Relaxed point defects in K2Hg3Ge2Se8 (Aea2)

Each is one defect in a periodic cell, named by the atoms that it adds and removes. Nearby atoms may have rearranged, and its site needn't be the most stable one. Unless it was free, the lattice is the bulk crystal's, which may come from another functional.

One Se vacancy (Ge12Hg18K12Se47), relaxed in r2SCAN+rVV10:
89
Lattice="0 10.1331 0 0 -15.1996 -12.7447 -19.9717 0 0" pbc="T T T"
K -7.596 -12.256 -12.669
Ge -2.65 -12.299 -12.715
Ge -17.366 -7.96 -12.699
Ge -7.357 -7.246 -12.675
K -2.385 -7.176 -12.721
Ge -12.743 -13.054 -12.556
K -12.34 -8.099 -12.619
Se -2.38 -10.33 -11.42
Se -17.697 -9.92 -11.374
Se -7.355 -9.227 -11.377
Se -17.393 -5.968 -11.39
Se -7.596 -5.277 -11.371
Se -2.631 -4.145 -11.415
Hg -15.262 -10.512 -11.165
Hg -14.903 -5.636 -11.163
Se -12.508 -4.868 -11.219
Hg -5.133 -4.618 -11.151
Se -12.833 -11.141 -11.136
Hg -4.835 -9.676 -11.121
Se -19.238 -2.642 -9.772
Hg -9.963 -10.15 -9.651
Se -14.513 -8.042 -9.673
Se -10.595 -7.75 -9.726
Se -0.625 -7.422 -9.748
Se -4.547 -7.167 -9.747
Hg -19.931 -5.011 -9.656
Se -9.386 -2.431 -9.691
Se -5.457 -2.112 -9.732
Ge -16.895 -2.875 -8.913
Ge -2.619 -7.237 -8.466
K -2.337 -2.118 -8.533
K -17.574 -7.988 -8.433
Ge -12.567 -7.958 -8.398
K -7.562 -7.198 -8.43
Ge -7.366 -2.193 -8.427
K -12.485 -2.931 -8.328
Se -17.442 -4.78 -7.401
Se -17.257 -0.957 -7.367
Se -2.387 -5.267 -7.161
Se -2.629 0.911 -7.172
Se -12.576 -5.99 -7.091
Se -7.35 -4.168 -7.12
Se -7.611 -0.217 -7.134
Se -12.355 0.224 -7.078
Hg -15.105 -5.557 -6.933
Hg -4.837 -4.619 -6.894
Hg -14.87 -0.298 -6.91
Hg -5.138 0.432 -6.883
Se -0.644 -2.404 -5.553
Hg -19.871 -0.031 -5.57
Se -14.492 -2.931 -5.49
Se -4.555 -2.097 -5.5
Se -19.282 2.388 -5.535
Se -9.35 2.664 -5.47
Se -5.448 2.937 -5.474
Hg -9.97 -5.061 -5.411
Se -10.607 -2.658 -5.421
Se -15.333 2.152 -5.382
K -17.56 -2.985 -4.418
K -2.392 2.932 -4.277
Ge -12.619 -2.891 -4.154
Ge -2.621 -2.152 -4.232
K -7.566 -2.125 -4.183
Ge -17.319 2.175 -4.202
Ge -7.36 2.877 -4.173
K -12.328 2.104 -4.116
Se -2.387 -0.195 -2.915
Se -17.58 0.173 -2.941
Se -7.375 0.905 -2.86
Se -17.349 4.159 -2.896
Se -7.605 4.852 -2.878
Se -2.632 5.985 -2.945
Se -12.623 -0.935 -2.799
Se -12.381 5.264 -2.844
Hg -15.126 -0.449 -2.657
Hg -14.842 4.62 -2.653
Hg -4.852 0.436 -2.622
Hg -5.135 5.498 -2.629
Se -0.699 2.698 -1.332
Hg -0.048 5.097 -1.275
Se -19.31 7.483 -1.305
Se -4.583 2.961 -1.236
Se -9.359 7.775 -1.222
Se -5.439 8.01 -1.226
Hg -10.002 0.042 -1.096
Se -14.621 2.106 -1.142
Se -15.389 7.161 -1.139
Se -10.718 2.428 -1.049
K -17.73 2.099 -0.048
